Relaxed structures from a DFT study of N on O's site in amorphous In-Ga-Zn oxide (In:Ga:Zn = 2:1:3)

They can include metastable forms and reference structures, such as a clean host or a free molecule. Learned potentials proposed many of the starting structures, and made any amorphous part.

A periodic cell (Ga12In24NO89Zn36, charge +1), relaxed in r2SCAN:
162
Lattice="12.5601 0 0 0 12.5601 0 0 0 12.5601" pbc="T T T"
O 0.114 1.374 0.218
In 8.734 2.698 0.333
Zn 10.827 5.231 0.301
O 0.923 10.988 0.289
O 5.524 2.114 0.529
O 8.905 4.944 0.477
In 9.226 9.83 0.479
Ga 6.143 0.387 0.648
Zn 3.148 8.173 1.013
O 7.857 0.767 1.059
In 3.37 2.132 1.089
O 3.601 6.217 1.083
O 10.297 11.697 1.075
Zn 12.177 7.898 1.199
O 7.128 9.934 1.155
O 10.357 1.772 1.35
In 3.085 11.197 1.268
O 6.801 6.587 1.357
O 1.493 3.325 1.504
O 11.913 6.006 1.614
In 1.553 5.512 1.764
Zn 12.174 11.247 1.771
O 5.234 11.86 1.821
O 1.469 7.634 1.906
Ga 9.197 0.276 2.217
Ga 7.82 5.206 2.161
Zn 7.477 8.182 2.242
In 12.421 2.139 2.283
O 8.037 3.335 2.317
Zn 5.08 6.165 2.282
O 9.335 8.808 2.295
O 12.16 9.417 2.491
O 2.628 0.1 2.695
O 3.354 9.517 2.668
Ga 6.479 10.821 2.839
O 12.316 0.169 2.979
O 4.367 2.342 2.973
Zn 6.23 2.995 3.107
O 9.007 6.113 3.188
Zn 10.934 5.675 3.251
O 8.101 11.609 3.344
O 11.443 3.73 3.433
O 6.159 4.941 3.411
Zn 4.349 0.392 3.47
Ga 10.682 8.93 3.521
In 1.471 9.048 3.527
Zn 9.529 3.083 3.714
O 6.476 9.157 3.727
O 1.852 4.918 3.845
O 9.53 1.108 3.865
Zn 3 3.279 3.994
O 4.312 6.901 4.001
Zn 4.553 8.866 4.093
O 1.337 2.188 4.162
Zn 10.934 12.407 4.324
O 11.084 7.324 4.354
O 5.595 11.892 4.396
In 1.391 0.081 4.501
O 10.643 10.468 4.558
O 1.125 10.624 4.73
O 7.04 2.429 4.81
Zn 2.62 6.336 4.848
Zn 8.776 10.372 4.854
In 7.397 0.357 5.09
In 0.322 3.738 5.103
In 8.745 6.482 5.188
O 9.33 4.326 5.317
In 5.358 5.556 5.313
O 1.646 7.924 5.332
O 4.097 3.681 5.613
O 8.776 8.578 5.682
Zn 12.346 7.44 5.83
O 12.05 12.495 5.903
O 2.961 0.24 5.962
O 4.623 9.412 6.01
O 6.822 6.791 6.071
Zn 12.268 10.533 6.052
Zn 5.667 2.709 6.214
Zn 8.379 2.868 6.241
O 12.48 5.538 6.239
O 7.575 11.051 6.22
Zn 4.768 11.755 6.205
In 6.717 8.962 6.255
O 11.571 2.804 6.485
O 8.846 0.985 6.581
Zn 3.03 2.117 6.625
O 5.875 0.919 6.714
Zn 10.738 1.078 6.712
O 3.409 6.321 6.746
O 11.655 8.893 6.942
O 1.575 3.386 6.994
In 10.653 4.588 7.084
In 2.978 8.515 7.082
O 9.461 6.329 7.234
O 6.09 4.446 7.259
Zn 9.841 8.32 7.329
O 1.71 10.113 7.606
In 1.502 5.392 7.743
Zn 8.306 11.982 7.762
Zn 4.374 4.832 7.916
O 8.803 3.591 8.026
In 2.487 12.031 8.122
O 4.654 11.561 8.21
In 7.783 5.446 8.27
O 6.995 9.239 8.311
O 3.304 1.485 8.408
In 0.254 2.397 8.385
O 0.537 0.246 8.486
Zn 0.331 9.045 8.466
O 10.111 11.408 8.484
Zn 5.524 0.832 8.603
O 1.078 7.232 8.634
O 10.785 1.58 8.809
O 11.975 4.43 8.819
Zn 5.332 9.984 8.977
O 3.778 8.677 9.078
O 7.536 0.466 9.211
Ga 11.462 12.461 9.229
N 3.02 4.763 9.254
O 9.428 8.479 9.254
In 8.837 2.119 9.549
O 6.694 6.621 9.618
Ga 10.084 10.126 9.78
Zn 3.174 2.783 9.895
Zn 4.854 7.275 9.859
Ga 7.541 8.399 9.921
O 11.91 9.794 9.933
O 9.136 5.432 10.077
Ga 10.879 4.85 10.233
O 3.329 5.951 10.196
O 5.048 1.833 10.257
O 1.211 2.165 10.294
O 2.704 11.584 10.275
In 1.143 6.737 10.653
O 5.895 8.97 10.68
Zn 2.998 9.65 10.658
Zn 4.301 0.088 10.921
Zn 10.137 7.564 10.947
O 11.593 6.393 11.042
O 11.775 12.15 11.03
Zn 7.927 12.251 10.972
O 7.663 3.087 11.097
O 8.894 10.576 11.102
In 1.273 0.2 11.382
O 9.408 1.095 11.376
O 1.477 8.627 11.41
Ga 5.829 2.993 11.457
In 7.537 5.816 11.634
O 8.345 7.825 11.616
O 6.044 11.941 11.641
O 11.245 3.728 11.678
O 5.677 4.811 11.719
Ga 0.052 9.813 11.655
O 3.189 3.26 11.897
In 0.829 3.352 11.951
Zn 3.721 5.134 12.01
O 1.4 5.368 12.155
Zn 5.821 9.959 12.305
Ga 10.912 0.639 12.396
O 11.146 8.897 12.405
O 3.13 0.374 12.522
O 3.843 9.682 12.509

A periodic cell (Ga12In24NO89Zn36, charge +1), relaxed in HSE06:
162
Lattice="12.5601 0 0 0 12.5601 0 0 0 12.5601" pbc="T T T"
O 0.121 1.389 0.233
In 8.731 2.704 0.33
Zn 10.834 5.232 0.29
O 0.923 10.992 0.285
O 5.527 2.105 0.523
O 8.904 4.94 0.46
In 9.257 9.908 0.525
Ga 6.152 0.384 0.646
Zn 3.14 8.175 1.023
O 7.863 0.777 1.054
In 3.387 2.157 1.071
O 3.596 6.216 1.076
O 7.152 9.967 1.146
O 10.31 11.737 1.098
Zn 12.18 7.902 1.216
O 10.362 1.807 1.334
In 3.104 11.192 1.28
O 6.806 6.601 1.39
O 1.508 3.324 1.505
O 11.918 6.006 1.609
In 1.555 5.515 1.766
Zn 12.198 11.267 1.78
O 5.245 11.87 1.826
O 1.468 7.629 1.925
Ga 7.831 5.217 2.146
Ga 9.198 0.319 2.222
Zn 7.484 8.21 2.219
In 12.438 2.149 2.292
O 8.049 3.348 2.302
Zn 5.083 6.162 2.268
O 9.346 8.827 2.294
O 12.167 9.427 2.495
O 2.622 0.03 2.734
O 3.351 9.502 2.673
Ga 6.488 10.84 2.842
O 12.332 0.192 2.982
O 4.354 2.338 2.954
Zn 6.244 2.98 3.091
O 9.023 6.089 3.195
Zn 10.955 5.682 3.252
O 11.479 3.732 3.438
O 6.152 4.914 3.385
O 8.09 11.65 3.359
Zn 4.341 0.393 3.46
Ga 10.69 8.939 3.523
In 1.475 9.056 3.531
Zn 9.557 3.101 3.689
O 6.478 9.179 3.707
O 9.57 1.134 3.845
O 1.85 4.922 3.84
Zn 2.999 3.285 3.991
O 4.322 6.874 4.006
Zn 4.568 8.844 4.09
O 1.35 2.184 4.192
O 11.093 7.337 4.348
Zn 10.941 12.412 4.316
O 5.579 11.896 4.407
In 1.384 0.07 4.517
O 10.622 10.474 4.549
O 1.096 10.62 4.726
O 7.031 2.401 4.8
Zn 2.623 6.336 4.858
Zn 8.758 10.37 4.855
In 7.36 0.34 5.115
In 0.333 3.732 5.12
In 8.756 6.483 5.18
O 9.342 4.322 5.312
In 5.396 5.532 5.265
O 1.651 7.937 5.321
O 4.087 3.694 5.621
O 8.777 8.57 5.686
Zn 12.358 7.435 5.826
O 12.04 12.49 5.899
O 2.934 0.228 5.985
O 6.825 6.794 5.994
O 4.634 9.374 6.011
Zn 12.23 10.528 6.035
Zn 5.668 2.72 6.203
Zn 8.403 2.841 6.204
O 12.48 5.53 6.247
O 7.565 11.038 6.231
Zn 4.745 11.778 6.217
In 6.721 8.943 6.252
O 8.859 0.956 6.539
O 11.575 2.812 6.491
Zn 2.993 2.103 6.641
O 5.864 0.932 6.722
Zn 10.752 1.085 6.724
O 3.342 6.342 6.766
O 11.655 8.884 6.946
O 1.563 3.391 7.024
In 10.647 4.582 7.078
In 2.986 8.527 7.075
O 6.082 4.468 7.218
O 9.441 6.307 7.228
Zn 9.841 8.302 7.338
O 1.73 10.102 7.641
Zn 4.331 4.853 7.837
In 1.48 5.397 7.772
Zn 8.328 11.994 7.755
O 8.782 3.555 7.999
In 2.478 12.031 8.148
In 7.777 5.403 8.247
O 4.642 11.551 8.22
O 6.979 9.184 8.296
O 3.307 1.474 8.417
In 0.244 2.408 8.405
O 0.531 0.265 8.478
Zn 0.328 9.039 8.472
O 10.117 11.42 8.511
Zn 5.511 0.824 8.607
O 1.012 7.202 8.686
O 10.781 1.585 8.811
O 11.952 4.427 8.813
Zn 5.331 9.957 8.955
O 3.768 8.668 9.081
O 7.551 0.473 9.208
N 3.026 4.778 9.245
Ga 11.47 12.475 9.243
O 9.429 8.496 9.264
In 8.836 2.124 9.55
O 6.683 6.58 9.574
Zn 4.849 7.261 9.845
Ga 10.085 10.135 9.795
Zn 3.168 2.8 9.881
Ga 7.529 8.344 9.9
O 11.91 9.81 9.95
O 9.116 5.346 10.042
Ga 10.873 4.851 10.231
O 3.324 5.924 10.178
O 5.041 1.831 10.264
O 1.209 2.166 10.307
O 2.691 11.596 10.299
In 1.115 6.735 10.683
O 5.902 8.95 10.668
Zn 2.991 9.649 10.666
Zn 4.291 0.1 10.946
Zn 10.141 7.617 10.99
O 11.787 12.185 11.038
Zn 7.939 12.254 10.965
O 7.66 3.069 11.103
O 11.555 6.394 11.056
O 8.924 10.587 11.139
In 1.274 0.208 11.41
O 9.416 1.112 11.373
O 1.469 8.619 11.426
Ga 5.827 2.986 11.455
In 7.563 5.759 11.575
O 8.316 7.754 11.57
O 6.048 11.947 11.643
O 11.272 3.736 11.668
O 5.697 4.802 11.719
Ga 0.055 9.815 11.662
O 3.195 3.273 11.896
In 0.836 3.354 11.956
Zn 3.735 5.141 11.999
O 1.385 5.366 12.162
Zn 5.84 9.955 12.286
Ga 10.919 0.674 12.397
O 11.141 8.913 12.418
O 3.849 9.69 12.52
O 3.123 0.383 12.555

A periodic cell (Ga12In24NO89Zn36, net moment 1 μB), relaxed in r2SCAN:
162
Lattice="12.5601 0 0 0 12.5601 0 0 0 12.5601" pbc="T T T"
O 3.159 0.55 0.072
O 0.014 1.383 0.192
O 0.933 11.052 0.331
In 8.677 2.678 0.358
Zn 10.802 5.152 0.411
Zn 2.916 8.272 0.375
In 9.194 9.763 0.427
O 5.59 2.249 0.469
O 8.881 4.936 0.512
Ga 6.096 0.492 0.667
O 7.831 0.773 1.063
In 3.486 2.507 1.058
Zn 12.312 7.87 1.065
O 10.274 11.658 1.07
O 7.106 9.927 1.163
In 3.09 11.266 1.303
O 10.306 1.754 1.361
O 1.393 3.275 1.445
O 6.71 6.534 1.397
O 3.684 4.919 1.497
O 11.943 6.027 1.605
O 1.688 7.569 1.699
In 1.599 5.417 1.772
Zn 12.168 11.193 1.803
O 5.24 11.911 1.821
Ga 9.169 0.251 2.208
Ga 7.799 5.206 2.207
Zn 7.426 8.168 2.22
In 12.397 2.096 2.269
O 7.99 3.336 2.343
O 9.32 8.773 2.257
Zn 5.02 5.962 2.362
O 12.252 9.313 2.43
O 3.421 9.598 2.687
O 2.587 0 2.819
Ga 6.448 10.828 2.835
O 12.263 0.139 2.978
O 4.392 2.314 2.986
Zn 6.204 3.05 3.229
O 9.021 6.115 3.194
Zn 10.952 5.672 3.254
O 8.084 11.593 3.317
O 11.402 3.716 3.412
Ga 10.724 8.869 3.419
Zn 4.318 0.392 3.475
In 1.587 9.018 3.458
O 6.274 4.981 3.613
Zn 9.496 3.066 3.72
O 6.502 9.158 3.73
O 9.471 1.09 3.873
O 1.769 4.881 3.896
Zn 2.977 3.257 3.974
O 4.29 6.868 3.982
Zn 4.571 8.836 4.071
O 1.303 2.153 4.154
O 11.133 7.313 4.309
Zn 10.869 12.381 4.304
O 5.592 11.892 4.396
In 1.341 0.021 4.531
O 10.615 10.412 4.452
Zn 8.73 10.273 4.735
O 1.045 10.548 4.693
Zn 2.608 6.29 4.85
O 7.039 2.424 4.874
In 7.402 0.347 5.093
In 0.28 3.705 5.092
In 8.658 6.425 5.191
O 9.301 4.306 5.322
O 1.685 7.906 5.294
In 5.29 5.586 5.434
O 4.093 3.633 5.583
O 8.763 8.527 5.66
Zn 12.389 7.44 5.764
Zn 12.149 10.46 5.948
O 11.986 12.431 5.874
O 2.928 0.216 5.971
O 4.651 9.355 6.014
O 12.423 5.537 6.236
O 6.807 6.774 6.205
O 7.62 11.032 6.166
Zn 4.749 11.764 6.191
Zn 5.661 2.729 6.289
Zn 8.367 2.853 6.282
In 6.734 8.969 6.298
O 11.523 2.776 6.478
O 8.836 0.98 6.613
Zn 3.021 2.127 6.583
O 5.866 0.911 6.715
Zn 10.728 1.026 6.734
O 3.484 6.293 6.732
O 11.665 8.845 6.928
O 1.528 3.366 6.957
In 10.607 4.565 7.085
O 9.434 6.307 7.23
In 3.043 8.452 7.152
Zn 9.847 8.269 7.298
O 6.008 4.456 7.393
O 1.81 10.071 7.691
In 1.358 5.362 7.767
Zn 8.287 11.935 7.75
O 8.767 3.614 8.056
Zn 4.324 4.926 8.087
In 2.482 12.04 8.108
O 4.653 11.56 8.193
In 7.743 5.497 8.308
O 7.113 9.358 8.324
O 0.514 0.224 8.397
O 3.285 1.475 8.36
In 0.241 2.368 8.368
Zn 0.36 9.026 8.433
O 10.119 11.426 8.444
Zn 5.541 0.797 8.603
O 1.306 7.283 8.615
O 10.803 1.547 8.839
O 11.972 4.42 8.786
Zn 5.412 10.026 8.97
O 3.903 8.702 9.113
O 7.545 0.444 9.203
N 2.824 4.578 9.161
O 9.467 8.453 9.238
Ga 11.502 12.416 9.24
In 8.861 2.093 9.539
O 6.742 6.745 9.691
Ga 10.078 10.124 9.708
Zn 3.127 2.718 9.832
O 11.899 9.811 9.847
Ga 7.633 8.481 9.948
O 9.183 5.491 10.093
O 5.062 1.858 10.202
Ga 10.954 4.969 10.229
O 1.141 2.112 10.291
Zn 4.942 7.499 10.299
O 2.694 11.727 10.289
Zn 2.985 9.79 10.506
In 1.371 6.832 10.679
O 6.051 9.152 10.716
O 11.765 6.53 10.826
Zn 4.274 0.192 10.996
Zn 10.25 7.611 10.959
O 8.888 10.559 11.047
Zn 7.912 12.242 10.975
O 7.719 3.089 11.073
O 11.806 12.052 11.051
Ga 5.875 3.041 11.346
O 9.407 1.052 11.373
O 1.445 8.818 11.368
In 1.307 0.262 11.507
O 5.705 4.858 11.534
O 3.514 6.993 11.48
In 7.593 5.85 11.623
Ga 12.552 9.999 11.591
O 3.156 3.314 11.739
O 11.263 3.824 11.663
O 8.454 7.862 11.677
O 6.037 12.049 11.658
In 0.826 3.39 11.895
Zn 3.776 5.156 12.059
O 1.386 5.393 12.151
Zn 5.791 10.104 12.34
Ga 10.878 0.583 12.407
O 11.19 8.952 12.379
O 3.83 9.912 12.399

A periodic cell (Ga12In24NO89Zn36, net moment 1 μB), relaxed in HSE06:
162
Lattice="12.5601 0 0 0 12.5601 0 0 0 12.5601" pbc="T T T"
O 3.15 0.553 0.083
O 0.025 1.37 0.197
In 8.738 2.718 0.347
Zn 10.861 5.257 0.312
O 0.939 11.057 0.329
Zn 2.928 8.271 0.393
In 9.214 9.809 0.448
O 5.57 2.239 0.467
O 8.916 4.971 0.489
Ga 6.122 0.501 0.663
In 3.482 2.517 1.049
O 7.849 0.816 1.053
Zn 12.326 7.882 1.094
O 7.129 9.957 1.146
O 10.283 11.682 1.082
O 10.327 1.769 1.35
In 3.102 11.267 1.304
O 6.724 6.542 1.404
O 1.391 3.266 1.451
O 3.672 4.921 1.495
O 11.963 6.033 1.618
O 1.698 7.56 1.713
In 1.597 5.411 1.782
Zn 12.189 11.21 1.808
O 5.258 11.926 1.813
Ga 9.173 0.287 2.202
Ga 7.833 5.228 2.186
Zn 7.431 8.194 2.196
In 12.401 2.105 2.279
O 8.016 3.366 2.316
Zn 5.03 5.95 2.349
O 9.332 8.787 2.251
O 12.264 9.329 2.441
O 3.408 9.596 2.679
Ga 6.462 10.852 2.826
O 2.599 12.528 2.834
O 12.286 0.158 2.98
O 4.387 2.334 2.974
Zn 6.226 3.057 3.204
Zn 10.965 5.673 3.247
O 9.033 6.112 3.211
O 8.083 11.629 3.319
Zn 4.329 0.412 3.448
O 11.428 3.712 3.432
Ga 10.732 8.873 3.42
In 1.591 9.028 3.465
O 6.275 4.976 3.6
Zn 9.514 3.078 3.709
O 6.507 9.185 3.699
O 9.506 1.106 3.854
O 1.764 4.885 3.907
Zn 2.979 3.267 3.985
O 4.288 6.867 3.955
Zn 4.587 8.833 4.047
O 1.316 2.151 4.183
O 11.162 7.324 4.294
Zn 10.886 12.383 4.293
O 10.606 10.416 4.442
O 5.591 11.913 4.391
In 1.351 0.018 4.535
Zn 8.725 10.275 4.726
O 1.038 10.553 4.69
O 7.04 2.405 4.851
Zn 2.614 6.297 4.856
In 7.384 0.34 5.099
In 0.287 3.696 5.112
In 8.646 6.424 5.192
O 9.293 4.305 5.323
O 1.693 7.918 5.288
In 5.303 5.613 5.394
O 4.069 3.651 5.617
O 8.774 8.522 5.656
Zn 12.402 7.431 5.759
Zn 12.134 10.457 5.934
O 11.983 12.43 5.871
O 2.906 0.207 5.993
O 4.674 9.364 5.991
O 6.795 6.813 6.121
O 7.618 11.027 6.162
Zn 4.737 11.8 6.187
Zn 5.664 2.748 6.253
Zn 8.374 2.834 6.265
O 12.415 5.528 6.258
In 6.745 8.97 6.287
O 11.513 2.786 6.488
O 8.844 0.959 6.576
Zn 2.993 2.119 6.615
O 5.863 0.935 6.715
Zn 10.736 1.03 6.734
O 3.531 6.359 6.705
O 11.671 8.834 6.929
O 1.494 3.353 6.989
In 10.585 4.558 7.074
In 3.087 8.486 7.114
O 9.397 6.284 7.232
O 6.029 4.483 7.346
Zn 9.851 8.25 7.297
O 1.829 10.044 7.711
Zn 8.306 11.945 7.737
In 1.264 5.332 7.847
Zn 4.29 4.941 7.966
O 8.763 3.578 8.052
In 2.482 12.029 8.124
O 4.65 11.553 8.19
In 7.736 5.449 8.325
O 7.098 9.318 8.31
O 0.514 0.214 8.403
O 3.287 1.45 8.379
In 0.227 2.349 8.382
Zn 0.366 9.003 8.437
O 10.125 11.419 8.459
Zn 5.527 0.799 8.598
O 1.189 7.212 8.727
O 10.804 1.532 8.837
O 11.926 4.422 8.798
Zn 5.405 10.006 8.949
N 2.825 4.546 9.09
O 3.884 8.692 9.104
O 7.559 0.444 9.196
O 9.46 8.451 9.242
Ga 11.506 12.409 9.247
In 8.866 2.078 9.542
O 6.723 6.716 9.677
Ga 10.072 10.118 9.716
Zn 3.124 2.712 9.842
Ga 7.61 8.439 9.928
O 11.886 9.778 9.863
O 9.136 5.435 10.075
O 5.069 1.86 10.211
Ga 10.896 4.923 10.24
O 1.125 2.11 10.298
Zn 4.917 7.498 10.296
O 2.692 11.721 10.302
Zn 2.971 9.776 10.518
O 6.043 9.14 10.701
In 1.313 6.831 10.761
Zn 4.274 0.2 11.014
O 11.656 6.444 11.018
Zn 10.235 7.655 10.979
Zn 7.928 12.246 10.969
O 7.733 3.051 11.088
O 8.918 10.57 11.071
O 11.824 12.04 11.051
O 9.435 1.047 11.362
Ga 5.894 3.027 11.357
O 1.424 8.814 11.396
In 1.314 0.258 11.515
O 3.493 6.981 11.488
O 5.73 4.841 11.552
In 7.595 5.849 11.62
Ga 12.541 10.014 11.598
O 3.135 3.319 11.74
O 11.241 3.779 11.663
O 8.421 7.849 11.652
O 6.051 12.059 11.66
In 0.805 3.368 11.909
Zn 3.793 5.15 12.065
O 1.355 5.365 12.166
Zn 5.806 10.112 12.318
Ga 10.891 0.588 12.407
O 11.185 8.967 12.396
O 3.836 9.914 12.409

A periodic cell (Ga12In24NO89Zn36, charge -1), relaxed in r2SCAN:
162
Lattice="12.5601 0 0 0 12.5601 0 0 0 12.5601" pbc="T T T"
O 3.135 0.57 0.039
O 12.53 1.377 0.229
In 8.494 2.618 0.347
O 0.915 10.99 0.267
O 5.665 2.22 0.437
Zn 2.906 8.261 0.354
In 9.199 9.694 0.395
O 8.808 4.881 0.509
Zn 10.699 5.071 0.482
Ga 6.065 0.448 0.621
O 7.801 0.673 1.048
In 3.537 2.516 1.007
Zn 12.323 7.796 1.065
O 10.25 11.634 1.053
O 7.097 9.914 1.152
O 10.221 1.762 1.34
In 3.088 11.264 1.278
O 1.466 3.221 1.398
O 3.732 4.887 1.535
O 6.68 6.553 1.485
O 11.938 5.958 1.566
In 1.641 5.393 1.742
O 1.687 7.549 1.699
Zn 12.139 11.174 1.742
O 5.218 11.891 1.805
Ga 9.155 0.226 2.2
Ga 7.764 5.196 2.205
Zn 7.408 8.175 2.24
In 12.425 2.061 2.273
O 9.31 8.765 2.254
O 7.923 3.316 2.355
Zn 5.025 5.975 2.427
O 12.245 9.299 2.392
O 3.415 9.596 2.679
Ga 6.433 10.823 2.824
O 2.571 12.532 2.804
O 12.24 0.095 2.952
O 4.387 2.291 2.952
O 9.038 6.073 3.166
Zn 6.16 3.067 3.302
O 11.399 3.697 3.343
Zn 10.973 5.671 3.251
O 8.06 11.585 3.325
Ga 10.728 8.874 3.403
In 1.575 9.011 3.438
Zn 4.301 0.386 3.458
Zn 9.494 3.051 3.662
O 6.281 4.99 3.699
O 6.484 9.168 3.743
O 9.459 1.08 3.856
Zn 2.957 3.238 3.93
O 1.762 4.873 3.853
O 4.284 6.882 4.008
O 1.269 2.134 4.08
Zn 4.548 8.848 4.091
O 11.146 7.32 4.282
Zn 10.854 12.376 4.3
O 10.596 10.405 4.447
O 5.561 11.888 4.399
In 1.331 0.011 4.52
Zn 8.706 10.247 4.711
O 1.035 10.54 4.677
Zn 2.587 6.288 4.824
O 7.01 2.411 4.92
In 0.249 3.707 5.042
In 7.368 0.332 5.103
In 8.654 6.386 5.16
O 9.316 4.281 5.283
O 1.664 7.902 5.259
O 4.115 3.575 5.507
In 5.236 5.567 5.501
O 8.731 8.496 5.635
Zn 12.378 7.446 5.777
Zn 12.152 10.469 5.948
O 11.99 12.434 5.854
O 2.919 0.232 5.974
O 4.644 9.347 6.043
Zn 8.412 2.814 6.237
O 12.375 5.543 6.196
O 7.608 11.014 6.154
Zn 4.707 11.77 6.205
O 6.827 6.709 6.268
In 6.724 8.949 6.311
Zn 5.67 2.76 6.384
O 11.513 2.764 6.423
Zn 3.041 2.173 6.536
O 8.849 0.939 6.585
O 5.816 0.914 6.73
O 3.499 6.286 6.691
Zn 10.751 1.038 6.755
O 1.514 3.416 6.775
O 11.649 8.869 6.92
In 10.61 4.53 7.089
O 9.453 6.293 7.188
In 2.996 8.434 7.174
Zn 9.846 8.255 7.27
O 5.851 4.47 7.489
In 1.368 5.35 7.693
O 1.81 10.118 7.675
Zn 8.352 11.876 7.723
O 8.69 3.631 8.004
In 2.434 12.082 8.116
In 7.68 5.524 8.183
O 4.63 11.602 8.236
In 0.427 2.343 8.323
Zn 4.221 5.064 8.284
O 7.139 9.391 8.321
O 0.438 0.221 8.419
O 2.807 1.643 8.356
O 1.363 7.37 8.406
Zn 0.36 9.045 8.432
O 10.146 11.422 8.452
Zn 5.739 0.706 8.626
O 12.02 4.338 8.735
O 10.767 1.637 8.816
Zn 5.42 10.034 8.966
O 3.941 8.694 9.118
O 7.629 0.397 9.183
O 9.524 8.476 9.215
N 2.671 4.906 9.334
Ga 11.419 12.527 9.273
In 8.828 2.15 9.541
O 6.814 6.773 9.629
Ga 10.145 10.135 9.733
Zn 3.029 2.952 9.799
Ga 7.699 8.499 9.941
O 11.962 9.848 9.882
O 5.029 1.817 10.04
O 9.287 5.48 10.036
Ga 11.068 4.984 10.18
Zn 5.019 7.495 10.307
O 2.644 11.721 10.28
O 1.155 2.163 10.394
In 1.665 6.619 10.485
Zn 2.989 9.783 10.482
O 11.944 6.546 10.612
O 6.11 9.15 10.711
Zn 4.22 0.237 10.92
Zn 10.355 7.539 10.877
O 7.607 3.082 11.024
O 8.898 10.532 11.036
Zn 7.916 12.222 10.982
O 11.732 12.159 11.046
Ga 5.677 3.07 11.287
O 1.525 8.661 11.296
O 9.338 1.077 11.37
In 1.246 0.249 11.495
O 5.793 4.926 11.507
In 7.692 5.77 11.485
O 3.646 7.032 11.558
O 8.545 7.811 11.639
Ga 0.092 9.802 11.595
O 6.005 12.033 11.6
O 3.626 3.339 11.652
O 11.223 3.862 11.656
In 0.701 3.404 11.946
Zn 3.903 5.221 12.119
O 1.481 5.322 12.162
Zn 5.778 10.094 12.325
Ga 10.814 0.609 12.412
O 11.216 8.855 12.36
O 3.818 9.927 12.38

A periodic cell (Ga12In24NO89Zn36, charge -1), relaxed in HSE06:
162
Lattice="12.5601 0 0 0 12.5601 0 0 0 12.5601" pbc="T T T"
O 3.128 0.57 0.057
O 12.533 1.381 0.25
In 8.493 2.622 0.349
Zn 2.898 8.256 0.346
O 0.912 10.983 0.256
O 5.654 2.207 0.43
In 9.21 9.696 0.391
O 8.809 4.886 0.501
Zn 10.703 5.054 0.482
Ga 6.071 0.445 0.616
O 7.8 0.687 1.043
In 3.543 2.521 0.999
Zn 12.325 7.787 1.075
O 7.111 9.931 1.143
O 10.249 11.649 1.056
O 10.213 1.782 1.322
In 3.101 11.257 1.291
O 1.481 3.216 1.402
O 3.73 4.895 1.538
O 6.681 6.558 1.521
O 11.937 5.949 1.566
In 1.648 5.393 1.739
O 1.687 7.542 1.704
Zn 12.142 11.18 1.734
O 5.227 11.895 1.807
Ga 9.153 0.241 2.191
Ga 7.778 5.207 2.195
Zn 7.404 8.197 2.229
O 9.317 8.766 2.237
In 12.446 2.063 2.286
O 7.922 3.334 2.342
Zn 5.032 5.964 2.447
O 12.249 9.303 2.39
O 3.398 9.592 2.69
Ga 6.439 10.835 2.821
O 2.576 12.501 2.821
O 12.255 0.103 2.946
O 4.383 2.301 2.938
O 9.046 6.058 3.18
Zn 6.17 3.071 3.304
O 11.418 3.69 3.345
Zn 10.988 5.676 3.256
O 8.049 11.61 3.333
Zn 4.305 0.398 3.443
Ga 10.729 8.878 3.39
In 1.567 9.015 3.44
Zn 9.506 3.052 3.649
O 6.276 4.982 3.724
O 6.476 9.188 3.728
O 9.481 1.085 3.831
Zn 2.951 3.246 3.921
O 1.748 4.875 3.85
O 4.282 6.871 4.015
O 1.27 2.13 4.095
Zn 4.547 8.84 4.097
O 11.162 7.333 4.268
Zn 10.862 12.374 4.283
O 10.573 10.402 4.431
O 5.552 11.906 4.412
In 1.329 0.001 4.522
Zn 8.688 10.241 4.71
O 1.018 10.539 4.669
Zn 2.581 6.289 4.825
O 7.011 2.386 4.914
In 7.358 0.319 5.113
In 0.249 3.701 5.052
In 8.64 6.369 5.159
O 1.664 7.907 5.247
O 9.306 4.276 5.283
O 4.088 3.566 5.514
In 5.229 5.573 5.499
O 8.713 8.478 5.626
Zn 12.383 7.445 5.771
O 11.986 12.431 5.84
Zn 12.124 10.465 5.924
O 2.89 0.234 5.995
O 4.656 9.279 6.056
Zn 8.425 2.795 6.228
O 12.362 5.539 6.202
O 7.606 11.007 6.163
Zn 4.698 11.845 6.221
O 6.831 6.689 6.258
In 6.723 8.934 6.313
Zn 5.663 2.769 6.355
O 11.492 2.78 6.408
O 8.868 0.921 6.55
Zn 3.005 2.178 6.547
O 5.827 0.934 6.749
O 3.508 6.292 6.684
Zn 10.775 1.045 6.76
O 1.482 3.421 6.798
O 11.646 8.867 6.918
In 10.593 4.524 7.085
O 9.437 6.277 7.182
In 3 8.426 7.189
Zn 9.842 8.24 7.262
O 5.83 4.475 7.471
In 1.308 5.345 7.725
O 1.836 10.115 7.706
Zn 8.378 11.899 7.713
O 8.665 3.626 8.003
In 7.65 5.513 8.142
In 2.422 12.088 8.134
Zn 4.174 5.079 8.237
O 4.624 11.61 8.244
O 7.125 9.346 8.312
O 0.424 0.238 8.408
O 2.787 1.646 8.37
In 0.436 2.345 8.35
O 1.368 7.367 8.402
Zn 0.361 9.049 8.426
O 10.152 11.434 8.475
Zn 5.748 0.707 8.641
O 12.005 4.328 8.726
O 10.761 1.648 8.816
Zn 5.42 10.022 8.94
O 3.942 8.695 9.128
O 7.644 0.41 9.18
O 9.524 8.492 9.209
N 2.642 4.909 9.327
Ga 11.418 12.546 9.285
In 8.831 2.158 9.546
O 6.823 6.743 9.614
Ga 10.149 10.14 9.742
Zn 3.019 2.961 9.812
Ga 7.699 8.466 9.928
O 11.963 9.853 9.892
O 9.313 5.463 10.037
O 5.029 1.82 10.05
Ga 11.088 4.981 10.183
Zn 5.025 7.509 10.318
O 2.632 11.733 10.292
O 1.151 2.161 10.419
In 1.677 6.604 10.491
Zn 2.979 9.79 10.486
O 11.96 6.545 10.592
O 6.128 9.142 10.706
Zn 4.21 0.248 10.935
Zn 10.363 7.537 10.854
O 7.615 3.072 11.033
Zn 7.931 12.228 10.977
O 11.742 12.19 11.049
O 8.924 10.542 11.055
Ga 5.683 3.068 11.292
O 1.528 8.649 11.293
O 9.347 1.086 11.364
In 7.723 5.743 11.449
In 1.242 0.248 11.521
O 5.825 4.918 11.515
O 3.648 7.023 11.556
O 8.546 7.791 11.616
Ga 0.096 9.784 11.597
O 6.009 12.037 11.599
O 3.64 3.349 11.658
O 11.252 3.868 11.655
In 0.71 3.402 11.963
Zn 3.941 5.226 12.134
O 1.472 5.317 12.17
Zn 5.787 10.098 12.31
Ga 10.815 0.626 12.416
O 11.219 8.845 12.358
O 3.82 9.929 12.394
